Relaxed structures from a DFT study of interstitial Na at the Si core of the basal 30° Shockley partial in SiC (P63mc)

They can include metastable forms and reference structures, such as a clean host or a free molecule. Learned potentials proposed many of the starting structures, and made any amorphous part.

The defect in the dipole's cell (C448NaSi448, charge -3), relaxed in r2SCAN:
897
Lattice="19.1785 -20.1684 -0.681 18.2296 20.1684 0.7312 0 0 12.3107" pbc="T T T"
Si 11.867 0.268 0.046
Si 20.802 -2.2 0.121
C 15.393 -0.33 0.086
C 17.272 -17.955 0.194
Si 20.836 -17.332 0.195
C 20.89 -15.441 0.25
C 20.889 -5.357 0.234
Si 19.1 -4.731 0.223
C 19.041 -2.836 0.152
C 24.419 -2.805 0.169
Si 15.488 -2.218 0.192
Si 26.194 -2.137 0.171
C 15.556 -15.433 0.29
Si 19.117 -14.813 0.263
C 19.146 -12.914 0.297
C 24.506 -12.927 0.317
Si 15.591 -12.291 0.331
Si 20.93 -12.294 0.295
C 15.594 -10.403 0.327
C 20.933 -10.4 0.302
Si 17.371 -9.774 0.303
Si 22.714 -9.767 0.321
C 17.36 -7.88 0.281
C 22.701 -7.866 0.31
Si 15.582 -7.262 0.297
Si 20.915 -7.248 0.278
C 15.56 -5.376 0.27
Si 13.78 -4.755 0.311
Si 24.468 -4.706 0.268
C 13.74 -2.863 0.276
Si 10.249 -2.314 0.337
C 13.811 -12.903 0.371
C 10.259 -10.389 0.429
C 26.289 -10.405 0.385
Si 12.039 -9.774 0.378
C 12.033 -7.892 0.356
Si 10.254 -7.284 0.417
Si 26.28 -7.216 0.39
C 10.249 -5.413 0.422
C 26.275 -5.306 0.356
Si 28.071 -9.769 0.453
C 28.065 -7.857 0.48
Si 8.479 -4.782 0.496
Si 29.897 -4.706 0.55
C 8.487 -2.906 0.536
C 31.678 -5.352 0.608
C 29.942 -2.805 0.621
Si 8.665 0.253 0.592
C 3.223 -2.845 0.668
Si 5 -2.217 0.651
Si 31.759 -2.191 0.706
C 5.076 -0.327 0.748
Si 3.327 0.319 0.776
Si 35.427 0.327 0.843
C 31.873 -0.297 0.852
Si 30.135 0.35 0.924
C 3.427 2.204 0.871
Si 7.049 2.789 0.933
C 8.848 2.117 0.986
C 30.198 2.244 1.031
Si 33.742 2.847 0.966
C 7.091 4.686 0.997
Si 5.304 5.334 0.965
Si 7.114 7.857 1.043
Si 28.486 2.986 1.127
Si 10.697 5.295 1.124
Si 32.024 5.37 1.075
C 10.694 7.211 1.127
C 28.49 4.836 1.159
Si 26.71 5.424 1.236
C 26.71 7.301 1.232
Si 12.474 7.851 1.21
Si 28.492 7.905 1.175
C 12.467 9.752 1.22
Si 24.928 10.4 1.228
C 24.93 12.281 1.223
C 24.984 2.263 1.292
C 12.498 4.684 1.262
C 23.176 4.758 1.317
Si 16.076 5.349 1.329
Si 21.401 5.374 1.34
C 16.055 7.245 1.287
C 21.384 7.266 1.31
Si 17.829 7.876 1.307
Si 23.154 7.898 1.285
C 17.821 9.764 1.295
C 23.151 9.777 1.267
Si 14.25 10.39 1.266
Si 19.598 10.4 1.294
C 14.256 12.29 1.288
C 19.607 12.292 1.302
Si 12.474 12.923 1.255
Si 17.83 12.916 1.312
Si 23.16 12.91 1.271
C 17.858 14.803 1.345
C 23.176 14.791 1.302
Si 16.086 15.437 1.347
Si 21.412 15.433 1.34
Si 25.033 0.363 1.381
C 14.34 2.19 1.419
C 19.701 2.216 1.42
Si 12.522 2.787 1.354
Si 17.914 2.837 1.422
Si 23.212 2.872 1.356
C 17.865 4.727 1.358
C 16.139 17.331 1.409
Si 17.928 17.967 1.423
C 23.314 -0.3 1.498
Si 19.799 0.32 1.526
C 18.007 19.859 1.498
C 18.053 -0.322 1.571
Si 14.45 0.299 1.599
C 19.933 -17.958 1.719
Si 18.169 -17.328 1.741
C 16.389 -2.847 1.731
C 21.707 -2.827 1.681
Si 18.145 -2.211 1.682
Si 23.466 -2.187 1.658
C 12.662 -0.351 1.694
C 18.219 -15.438 1.796
Si 16.452 -14.81 1.829
Si 21.795 -14.82 1.798
C 21.823 -12.917 1.833
Si 18.257 -12.294 1.84
C 18.261 -10.402 1.84
Si 20.04 -9.771 1.838
C 14.693 -7.881 1.846
C 20.028 -7.874 1.821
Si 18.246 -7.254 1.813
C 18.221 -5.366 1.775
C 23.57 -5.346 1.804
Si 16.438 -4.739 1.79
Si 21.773 -4.724 1.766
C 27.196 -2.74 1.798
Si 12.827 -2.232 1.808
C 16.476 -12.913 1.862
Si 12.93 -12.278 1.919
Si 23.61 -12.298 1.853
C 12.929 -10.398 1.908
C 23.61 -10.398 1.868
Si 14.705 -9.773 1.868
Si 25.394 -9.763 1.914
C 25.385 -7.852 1.919
Si 12.913 -7.266 1.883
Si 23.593 -7.239 1.851
C 12.893 -5.379 1.867
Si 11.113 -4.756 1.944
Si 27.19 -4.672 1.898
Si 9.367 -9.774 1.976
C 9.363 -7.898 1.962
Si 7.59 -7.274 2.022
Si 28.967 -7.227 2.037
C 7.599 -5.401 2.046
C 11.066 -2.831 1.952
C 28.977 -5.322 2.057
Si 5.839 -4.748 2.106
Si 7.665 -2.254 2.118
Si 32.588 -4.726 2.17
C 5.878 -2.856 2.164
C 32.641 -2.828 2.241
Si 2.351 -2.204 2.218
Si 29.049 -2.174 2.154
C 7.827 -0.366 2.195
Si 27.599 0.614 2.183
Si 34.44 -2.199 2.275
C 2.423 -0.313 2.293
Si 0.67 0.325 2.317
Si 6.025 0.294 2.276
C 34.525 -0.307 2.37
Si 32.77 0.336 2.409
C 6.126 2.177 2.441
Si 4.343 2.821 2.426
C 29.224 -0.278 2.475
C 32.845 2.22 2.501
C 4.397 4.714 2.487
Si 9.78 2.728 2.616
Si 31.098 2.864 2.568
C 9.793 4.647 2.628
C 31.126 4.752 2.619
Si 8 5.307 2.56
C 8.012 7.221 2.587
C 27.607 2.383 2.689
Si 29.375 5.416 2.696
C 29.38 7.295 2.706
Si 9.794 7.847 2.656
C 9.789 9.755 2.682
Si 25.838 2.928 2.808
C 25.822 4.797 2.791
Si 13.394 5.327 2.803
Si 24.051 5.4 2.84
C 13.378 7.23 2.765
C 24.043 7.284 2.821
Si 15.155 7.865 2.814
Si 20.494 7.885 2.847
Si 25.82 7.904 2.777
C 15.147 9.758 2.81
C 20.488 9.771 2.831
C 25.817 9.778 2.759
Si 11.571 10.391 2.75
Si 16.927 10.394 2.832
Si 22.264 10.403 2.811
C 11.572 12.298 2.779
C 16.935 12.29 2.846
C 22.27 12.29 2.812
Si 15.156 12.916 2.836
Si 20.498 12.916 2.841
C 25.987 -0.246 2.896
C 11.609 2.137 2.895
C 22.352 2.231 2.919
Si 15.236 2.824 2.948
Si 20.572 2.848 2.945
C 15.192 4.714 2.869
C 20.525 4.737 2.891
Si 18.743 5.36 2.89
C 18.722 7.255 2.853
C 15.184 14.806 2.871
C 20.52 14.801 2.873
Si 18.753 15.437 2.893
Si 22.435 0.335 3.029
C 17.035 2.206 2.971
C 18.8 17.329 2.95
C 15.401 -0.334 3.131
C 20.692 -0.312 3.085
Si 17.146 0.31 3.086
C 19.043 -2.836 3.236
C 24.378 -2.822 3.231
Si 20.805 -2.2 3.206
Si 26.117 -2.193 3.186
C 17.271 -17.956 3.271
Si 20.837 -17.332 3.269
C 20.891 -15.441 3.327
Si 19.117 -14.814 3.34
C 15.561 -5.377 3.344
C 20.89 -5.356 3.315
Si 19.1 -4.731 3.303
Si 24.458 -4.721 3.342
C 13.741 -2.867 3.333
Si 15.489 -2.221 3.258
Si 11.789 0.258 3.294
C 15.555 -15.434 3.367
C 13.811 -12.903 3.448
C 19.146 -12.914 3.374
C 24.504 -12.924 3.394
Si 15.592 -12.291 3.407
Si 20.93 -12.294 3.373
C 15.594 -10.403 3.402
C 20.933 -10.4 3.38
Si 17.371 -9.774 3.379
Si 22.714 -9.767 3.4
C 12.033 -7.892 3.433
C 17.36 -7.88 3.358
C 22.702 -7.865 3.39
Si 15.582 -7.262 3.374
Si 20.915 -7.248 3.358
C 26.275 -5.302 3.434
Si 13.782 -4.757 3.383
C 10.258 -10.389 3.507
C 26.29 -10.405 3.463
Si 12.039 -9.775 3.453
Si 28.071 -9.769 3.531
Si 10.253 -7.286 3.486
Si 26.281 -7.216 3.469
C 10.248 -5.416 3.492
C 28.065 -7.856 3.557
Si 8.476 -4.788 3.585
Si 29.9 -4.716 3.632
C 8.474 -2.917 3.646
Si 10.228 -2.313 3.599
C 31.68 -5.354 3.686
C 3.223 -2.845 3.739
C 29.951 -2.81 3.714
Si 5.001 -2.217 3.72
Si 31.766 -2.191 3.788
C 5.084 -0.326 3.791
Si 3.33 0.318 3.833
Si 8.592 0.268 3.84
C 31.87 -0.298 3.942
Si 35.427 0.327 3.92
C 3.429 2.203 3.945
Si 30.138 0.369 4.035
Si 7.035 2.804 4.02
Si 33.743 2.845 4.043
Si 5.301 5.339 4.042
C 8.813 2.14 4.083
C 30.207 2.245 4.118
C 7.084 4.696 4.076
Si 7.114 7.856 4.121
Na 27.633 -0.624 4.231
C 10.217 -0.505 4.161
Si 28.477 2.926 4.226
C 28.483 4.799 4.242
Si 10.699 5.295 4.199
Si 32.023 5.372 4.152
C 10.694 7.211 4.203
C 12.504 4.69 4.334
Si 26.713 5.413 4.315
C 26.711 7.294 4.309
Si 12.474 7.85 4.287
Si 28.491 7.905 4.252
C 12.468 9.752 4.298
C 23.151 9.777 4.344
Si 14.251 10.389 4.343
Si 24.928 10.401 4.305
C 24.93 12.282 4.3
Si 12.475 12.921 4.333
Si 23.16 12.911 4.346
C 24.995 2.268 4.376
Si 12.535 2.798 4.424
Si 23.219 2.87 4.437
C 17.864 4.725 4.437
C 23.18 4.756 4.396
Si 16.075 5.347 4.407
Si 21.403 5.374 4.418
C 16.054 7.244 4.365
C 21.385 7.266 4.388
Si 17.828 7.875 4.385
Si 23.155 7.897 4.362
C 17.82 9.764 4.373
Si 19.598 10.4 4.372
C 14.257 12.289 4.365
C 19.606 12.292 4.38
Si 17.831 12.916 4.39
C 17.858 14.803 4.423
C 23.176 14.792 4.375
Si 16.086 15.437 4.424
Si 21.412 15.433 4.415
Si 25.086 0.381 4.466
C 14.356 2.192 4.492
C 19.7 2.216 4.499
Si 17.912 2.835 4.501
C 16.14 17.331 4.486
Si 17.928 17.968 4.5
C 23.356 -0.295 4.575
Si 19.793 0.32 4.608
C 18.007 19.859 4.576
C 18.038 -0.32 4.652
Si 14.534 0.299 4.661
C 19.936 -17.959 4.796
Si 18.17 -17.329 4.817
Si 21.778 -4.72 4.846
C 16.38 -2.843 4.811
C 21.723 -2.822 4.766
Si 18.139 -2.209 4.762
Si 23.491 -2.181 4.756
C 12.846 -0.367 4.751
C 18.219 -15.439 4.873
Si 16.451 -14.81 4.907
Si 21.791 -14.816 4.876
C 16.476 -12.912 4.939
C 21.822 -12.914 4.911
Si 18.257 -12.294 4.917
Si 23.609 -12.298 4.931
C 18.26 -10.402 4.918
C 23.611 -10.397 4.946
Si 14.71 -9.779 4.946
Si 20.04 -9.771 4.916
C 14.704 -7.894 4.923
C 20.027 -7.873 4.899
Si 18.245 -7.254 4.891
Si 23.595 -7.236 4.934
C 12.927 -5.418 4.944
C 18.218 -5.365 4.854
C 23.574 -5.341 4.888
Si 16.434 -4.738 4.869
C 27.208 -2.767 4.911
Si 12.872 -2.259 4.882
Si 12.93 -12.277 4.995
C 12.93 -10.396 4.986
Si 25.394 -9.763 4.992
C 9.365 -7.891 5.04
C 25.386 -7.851 4.998
Si 12.93 -7.286 4.96
Si 11.153 -4.836 5.018
Si 27.194 -4.675 4.989
C 11.166 -3.008 5.021
Si 9.368 -9.771 5.054
Si 7.589 -7.276 5.101
Si 28.969 -7.23 5.115
C 7.591 -5.405 5.126
C 28.982 -5.327 5.14
Si 5.829 -4.754 5.185
Si 32.591 -4.729 5.248
C 5.845 -2.869 5.244
Si 7.602 -2.246 5.199
C 32.648 -2.832 5.32
Si 2.358 -2.204 5.295
Si 29.114 -2.237 5.311
C 7.615 -0.357 5.295
Si 34.446 -2.2 5.353
C 2.441 -0.313 5.369
C 34.534 -0.308 5.447
Si 0.678 0.323 5.394
Si 5.928 0.309 5.367
Si 32.787 0.335 5.484
C 6.102 2.19 5.521
Si 4.333 2.832 5.506
C 29.224 -0.267 5.608
C 32.85 2.22 5.578
C 4.391 4.721 5.565
Si 8.003 5.306 5.637
Si 9.797 2.743 5.683
Si 31.105 2.869 5.653
C 9.798 4.655 5.705
C 31.128 4.755 5.696
C 8.012 7.221 5.665
Si 9.795 7.846 5.734
C 27.599 2.384 5.791
Si 29.377 5.418 5.762
C 13.377 7.228 5.843
C 29.381 7.296 5.779
C 9.79 9.754 5.759
C 25.818 9.779 5.836
Si 11.572 10.39 5.828
C 10.243 -0.515 5.899
Si 25.837 2.932 5.894
C 15.19 4.713 5.95
C 25.822 4.8 5.874
Si 13.391 5.324 5.883
Si 24.051 5.4 5.92
C 18.723 7.254 5.93
C 24.044 7.285 5.899
Si 15.155 7.864 5.892
Si 20.495 7.884 5.925
Si 25.821 7.904 5.854
C 15.147 9.757 5.888
C 20.488 9.77 5.909
Si 16.927 10.393 5.91
Si 22.264 10.404 5.888
C 11.574 12.296 5.857
C 16.937 12.289 5.924
C 22.271 12.291 5.889
Si 15.158 12.914 5.914
Si 20.498 12.917 5.919
C 15.187 14.804 5.949
C 25.992 -0.269 6.021
C 11.639 2.155 5.954
C 22.357 2.23 5.996
Si 15.232 2.823 6.028
Si 20.575 2.847 6.022
C 20.528 4.736 5.968
Si 18.745 5.359 5.967
C 20.522 14.802 5.951
Si 18.754 15.437 5.97
C 18.803 17.33 6.028
Si 22.453 0.335 6.105
C 17.033 2.207 6.052
C 15.393 -0.33 6.241
C 20.704 -0.311 6.159
Si 11.867 0.268 6.202
Si 17.142 0.311 6.183
C 17.272 -17.956 6.349
Si 20.836 -17.332 6.349
C 19.047 -2.835 6.311
C 24.431 -2.802 6.325
Si 15.489 -2.218 6.348
Si 20.811 -2.2 6.284
Si 27.622 0.613 6.296
C 15.556 -15.433 6.445
C 20.89 -15.441 6.405
Si 19.116 -14.813 6.417
C 17.36 -7.88 6.437
Si 20.916 -7.247 6.436
C 15.56 -5.376 6.425
C 20.891 -5.355 6.393
Si 19.102 -4.73 6.38
Si 24.474 -4.704 6.425
C 13.74 -2.863 6.431
Si 26.213 -2.15 6.355
C 13.811 -12.903 6.526
C 19.146 -12.914 6.452
C 24.506 -12.927 6.472
Si 15.591 -12.291 6.486
Si 20.93 -12.294 6.451
C 15.594 -10.403 6.482
C 20.933 -10.399 6.458
C 26.29 -10.405 6.541
Si 12.04 -9.774 6.533
Si 17.371 -9.774 6.458
Si 22.714 -9.766 6.478
C 12.033 -7.892 6.511
C 22.702 -7.864 6.469
Si 15.582 -7.261 6.452
Si 26.282 -7.216 6.549
C 26.279 -5.307 6.517
Si 13.78 -4.755 6.466
Si 10.249 -2.314 6.492
C 10.259 -10.39 6.583
Si 28.071 -9.77 6.608
C 28.066 -7.858 6.635
Si 10.254 -7.284 6.572
C 10.249 -5.413 6.577
Si 8.479 -4.782 6.652
Si 29.912 -4.729 6.72
C 8.487 -2.906 6.691
Si 8.665 0.253 6.747
C 31.689 -5.362 6.766
C 3.222 -2.845 6.823
C 29.99 -2.835 6.824
Si 4.999 -2.217 6.807
Si 31.79 -2.195 6.876
C 5.075 -0.327 6.903
Si 3.326 0.319 6.931
C 31.907 -0.302 7.018
Si 35.429 0.327 6.999
C 3.426 2.204 7.026
Si 30.183 0.353 7.118
C 8.848 2.117 7.142
Si 7.049 2.789 7.088
Si 33.743 2.847 7.122
Si 5.304 5.334 7.12
C 30.212 2.248 7.197
C 7.091 4.686 7.152
Si 32.025 5.371 7.23
Si 7.114 7.857 7.199
Si 28.497 2.987 7.312
C 28.494 4.837 7.322
Si 10.697 5.295 7.279
C 10.694 7.211 7.283
Si 28.493 7.905 7.329
C 12.498 4.684 7.417
Si 26.713 5.422 7.394
C 16.055 7.245 7.442
C 26.711 7.299 7.388
Si 12.474 7.85 7.366
Si 23.155 7.897 7.44
C 12.468 9.751 7.376
C 23.151 9.776 7.422
Si 14.252 10.387 7.421
Si 19.598 10.4 7.45
Si 24.928 10.4 7.383
C 14.26 12.286 7.443
C 24.93 12.281 7.378
Si 12.479 12.916 7.412
Si 23.16 12.91 7.426
C 24.999 2.255 7.461
Si 12.522 2.787 7.509
Si 23.222 2.866 7.518
C 17.865 4.726 7.514
C 23.181 4.754 7.474
Si 16.076 5.348 7.484
Si 21.404 5.372 7.496
C 21.385 7.265 7.466
Si 17.829 7.875 7.462
C 17.821 9.764 7.451
C 19.607 12.291 7.457
Si 17.831 12.916 7.467
C 17.859 14.803 7.501
C 23.176 14.791 7.457
Si 16.088 15.436 7.503
Si 21.412 15.433 7.495
Si 25.085 0.354 7.575
C 14.339 2.19 7.574
C 19.702 2.216 7.575
Si 17.914 2.837 7.577
C 16.141 17.331 7.565
Si 17.929 17.967 7.578
C 18.055 -0.322 7.726
C 23.35 -0.298 7.666
Si 19.801 0.32 7.682
C 18.008 19.859 7.653
C 21.727 -2.823 7.843
Si 18.146 -2.21 7.838
Si 23.5 -2.185 7.834
C 12.661 -0.351 7.849
Si 14.449 0.3 7.754
C 19.933 -17.958 7.875
Si 18.17 -17.328 7.897
C 18.221 -5.365 7.931
Si 16.439 -4.739 7.946
Si 21.781 -4.719 7.924
C 16.39 -2.847 7.887
C 18.219 -15.438 7.951
Si 16.452 -14.81 7.984
Si 21.795 -14.82 7.954
C 16.476 -12.913 8.017
C 21.823 -12.917 7.988
Si 18.257 -12.294 7.995
Si 23.61 -12.298 8.008
C 18.261 -10.402 7.996
C 23.611 -10.398 8.023
Si 14.706 -9.772 8.024
Si 20.04 -9.77 7.993
C 14.694 -7.88 8.001
C 20.028 -7.873 7.976
Si 12.913 -7.266 8.038
Si 18.246 -7.254 7.968
Si 23.597 -7.232 8.011
C 12.893 -5.379 8.022
C 23.579 -5.336 7.965
C 27.218 -2.724 7.977
Si 12.826 -2.232 7.963
Si 12.932 -12.275 8.074
C 12.93 -10.395 8.064
Si 9.367 -9.774 8.131
Si 25.394 -9.763 8.07
C 9.363 -7.898 8.117
C 25.386 -7.852 8.076
Si 11.113 -4.756 8.099
Si 27.197 -4.661 8.06
C 11.066 -2.832 8.107
Si 7.59 -7.274 8.177
Si 28.967 -7.231 8.195
C 7.599 -5.4 8.201
C 28.979 -5.329 8.218
Si 5.839 -4.748 8.261
Si 32.594 -4.729 8.33
C 5.877 -2.856 8.319
Si 7.665 -2.254 8.273
Si 29.063 -2.167 8.334
C 32.655 -2.833 8.408
Si 2.351 -2.204 8.374
Si 34.449 -2.2 8.436
C 7.827 -0.366 8.35
C 2.423 -0.313 8.449
Si 6.024 0.294 8.431
C 34.537 -0.308 8.531
Si 0.67 0.325 8.473
C 29.282 -0.295 8.644
Si 32.786 0.335 8.577
Si 27.642 0.56 8.578
C 6.126 2.177 8.596
Si 4.343 2.821 8.581
C 4.396 4.714 8.643
C 32.853 2.221 8.66
Si 31.107 2.868 8.732
Si 8 5.306 8.715
C 8.012 7.221 8.743
Si 9.78 2.728 8.771
C 9.793 4.646 8.783
C 31.13 4.756 8.777
Si 9.794 7.847 8.811
C 9.789 9.754 8.838
C 27.621 2.386 8.872
C 25.826 4.796 8.95
Si 29.381 5.426 8.853
C 13.378 7.229 8.92
C 29.382 7.302 8.861
Si 25.821 7.904 8.933
C 25.817 9.779 8.914
Si 11.571 10.39 8.906
C 11.573 12.296 8.935
Si 25.849 2.924 8.976
C 15.191 4.714 9.024
C 20.526 4.737 9.046
Si 13.394 5.327 8.958
Si 18.744 5.36 9.045
Si 24.054 5.398 8.997
C 18.723 7.255 9.008
C 24.045 7.283 8.977
Si 15.155 7.864 8.97
Si 20.495 7.884 9.002
C 15.147 9.757 8.966
C 20.488 9.77 8.986
Si 16.928 10.394 8.988
Si 22.264 10.403 8.966
C 16.937 12.289 9.002
C 22.27 12.29 8.967
Si 15.158 12.914 8.992
Si 20.498 12.916 8.997
C 15.189 14.803 9.028
C 20.521 14.8 9.029
Si 18.753 15.437 9.049
C 26.046 -0.25 9.14
C 11.609 2.137 9.05
C 17.034 2.206 9.125
C 22.35 2.23 9.073
Si 15.235 2.824 9.102
Si 20.571 2.848 9.099
C 18.8 17.329 9.106
C 20.694 -0.311 9.236
Si 17.144 0.311 9.239
Si 22.44 0.335 9.185
C 15.4 -0.334 9.285
C 17.275 -17.956 9.428
Si 20.837 -17.332 9.425
C 19.045 -2.835 9.39
C 24.444 -2.792 9.403
Si 15.488 -2.221 9.412
Si 20.81 -2.199 9.36
Si 26.233 -2.123 9.433
Si 11.789 0.258 9.45
C 15.557 -15.433 9.524
C 20.891 -15.441 9.483
Si 19.117 -14.814 9.495
C 19.146 -12.914 9.53
C 24.504 -12.925 9.55
Si 20.93 -12.294 9.528
C 20.933 -10.399 9.535
Si 17.371 -9.774 9.535
C 17.36 -7.88 9.513
C 22.702 -7.864 9.545
Si 15.582 -7.262 9.53
Si 20.915 -7.247 9.513
C 15.56 -5.376 9.499
C 20.891 -5.355 9.47
Si 13.781 -4.757 9.538
Si 19.101 -4.731 9.458
Si 24.477 -4.695 9.501
C 13.74 -2.867 9.488
C 13.812 -12.901 9.604
Si 15.592 -12.29 9.563
C 15.594 -10.403 9.557
C 26.29 -10.406 9.619
Si 12.04 -9.774 9.609
Si 22.714 -9.766 9.555
C 12.033 -7.891 9.588
Si 10.253 -7.285 9.641
Si 26.283 -7.214 9.624
C 10.247 -5.415 9.647
C 26.282 -5.302 9.59
C 10.258 -10.387 9.662
Si 28.071 -9.77 9.686
C 28.065 -7.859 9.713
Si 8.476 -4.788 9.74
C 31.68 -5.355 9.843
Si 29.9 -4.71 9.792
C 8.474 -2.917 9.802
Si 10.227 -2.313 9.754
C 3.223 -2.845 9.895
C 29.948 -2.813 9.871
Si 5.001 -2.217 9.876
Si 31.761 -2.189 9.948
C 5.084 -0.326 9.946
Si 3.33 0.318 9.989
Si 8.592 0.268 9.995
C 31.874 -0.296 10.102
Si 35.431 0.327 10.08
C 3.429 2.203 10.1
Si 30.126 0.356 10.179
C 8.813 2.14 10.238
Si 7.035 2.804 10.175
Si 33.747 2.846 10.201
C 7.084 4.696 10.231
Si 5.301 5.339 10.197
C 10.216 -0.505 10.316
C 30.21 2.245 10.273
Si 32.026 5.374 10.309
Si 7.114 7.856 10.276
Si 28.486 2.951 10.383
C 28.491 4.819 10.399
Si 10.699 5.295 10.354
C 10.694 7.211 10.359
Si 12.474 7.85 10.443
Si 28.492 7.909 10.408
C 24.987 2.263 10.531
C 12.504 4.69 10.489
Si 26.716 5.419 10.471
C 16.054 7.244 10.52
C 21.385 7.266 10.543
C 26.712 7.299 10.465
Si 17.828 7.875 10.54
Si 23.155 7.898 10.517
C 12.468 9.751 10.454
C 17.82 9.764 10.529
C 23.151 9.777 10.499
Si 14.251 10.389 10.499
Si 19.598 10.4 10.527
Si 24.928 10.401 10.46
C 14.257 12.289 10.521
C 19.607 12.291 10.535
C 24.931 12.282 10.455
Si 12.475 12.921 10.488
Si 17.831 12.916 10.546
Si 23.16 12.911 10.501
C 23.177 14.792 10.53
Si 25.091 0.369 10.631
C 14.356 2.192 10.647
Si 12.535 2.798 10.58
Si 23.216 2.868 10.591
C 17.863 4.726 10.592
C 23.179 4.756 10.55
Si 16.074 5.347 10.562
Si 21.402 5.374 10.573
C 17.859 14.802 10.579
Si 16.088 15.437 10.581
Si 21.412 15.433 10.57
C 16.144 17.331 10.646
C 23.347 -0.291 10.727
C 19.697 2.216 10.652
Si 17.91 2.836 10.655
Si 17.931 17.967 10.658
C 18.01 19.859 10.735
C 18.034 -0.321 10.804
Si 14.534 0.299 10.816
Si 19.788 0.32 10.758
C 21.726 -2.821 10.917
Si 18.136 -2.209 10.914
Si 23.497 -2.177 10.901
C 12.846 -0.367 10.906
C 19.937 -17.959 10.953
Si 18.172 -17.329 10.974
C 18.22 -15.438 11.03
Si 21.792 -14.816 11.032
Si 18.244 -7.254 11.045
C 18.217 -5.365 11.008
C 23.577 -5.337 11.038
Si 16.433 -4.738 11.023
Si 21.78 -4.719 10.999
C 16.378 -2.843 10.964
C 27.201 -2.736 11.049
Si 12.872 -2.259 11.037
Si 16.452 -14.809 11.063
C 16.476 -12.912 11.095
C 21.822 -12.915 11.066
Si 18.257 -12.294 11.073
Si 23.609 -12.298 11.086
C 12.931 -10.394 11.142
C 18.26 -10.402 11.073
C 23.611 -10.398 11.101
Si 14.71 -9.778 11.101
Si 20.039 -9.771 11.071
Si 25.394 -9.763 11.147
C 14.705 -7.893 11.078
C 20.026 -7.874 11.053
Si 12.93 -7.286 11.116
Si 23.596 -7.233 11.086
C 12.926 -5.418 11.099
Si 27.191 -4.664 11.138
Si 12.932 -12.274 11.152
Si 9.368 -9.77 11.21
C 9.366 -7.89 11.196
C 25.385 -7.851 11.151
Si 11.153 -4.836 11.173
C 11.166 -3.008 11.176
Si 7.589 -7.276 11.257
Si 28.965 -7.227 11.27
C 7.591 -5.405 11.281
C 28.975 -5.325 11.292
Si 5.829 -4.754 11.34
Si 32.589 -4.726 11.403
C 5.845 -2.869 11.399
Si 7.602 -2.246 11.355
Si 29.027 -2.156 11.39
C 32.644 -2.831 11.476
Si 2.359 -2.204 11.452
Si 34.442 -2.199 11.51
C 7.615 -0.357 11.451
C 2.442 -0.313 11.526
Si 5.928 0.309 11.522
C 34.532 -0.307 11.606
Si 0.679 0.324 11.551
Si 32.781 0.336 11.639
C 29.17 -0.268 11.675
C 6.102 2.19 11.677
C 32.851 2.221 11.735
Si 4.333 2.832 11.662
C 4.391 4.721 11.721
Si 9.797 2.743 11.839
Si 31.105 2.867 11.804
Si 8.003 5.306 11.792
C 8.012 7.22 11.821
C 27.587 2.393 11.914
C 9.798 4.655 11.86
C 31.129 4.756 11.852
Si 29.38 5.427 11.918
C 29.383 7.302 11.936
Si 9.795 7.846 11.889
C 9.789 9.754 11.915
Si 25.829 2.939 12.036
C 25.819 4.806 12.027
Si 13.391 5.324 12.039
C 13.377 7.228 11.999
Si 15.154 7.864 12.048
Si 25.82 7.906 12.009
C 15.146 9.758 12.044
C 25.818 9.781 11.992
Si 11.571 10.391 11.983
Si 22.264 10.404 12.043
C 11.571 12.298 12.012
C 22.271 12.292 12.045
C 10.244 -0.515 12.055
C 11.639 2.155 12.11
C 22.348 2.231 12.149
C 15.19 4.713 12.105
C 20.525 4.737 12.123
Si 18.744 5.36 12.122
Si 24.049 5.403 12.074
C 18.722 7.255 12.085
C 24.043 7.287 12.054
Si 20.494 7.885 12.08
C 20.488 9.771 12.064
Si 16.927 10.394 12.065
C 16.936 12.289 12.079
Si 15.156 12.915 12.07
Si 20.498 12.917 12.074
C 15.185 14.805 12.104
C 20.523 14.801 12.107
Si 18.755 15.437 12.127
C 25.937 -0.282 12.163
Si 22.434 0.336 12.248
Si 27.586 0.567 12.213
C 17.032 2.207 12.208
Si 15.232 2.823 12.184
Si 20.57 2.848 12.176
C 18.805 17.33 12.185
C 20.69 -0.312 12.308
Si 17.141 0.311 12.337
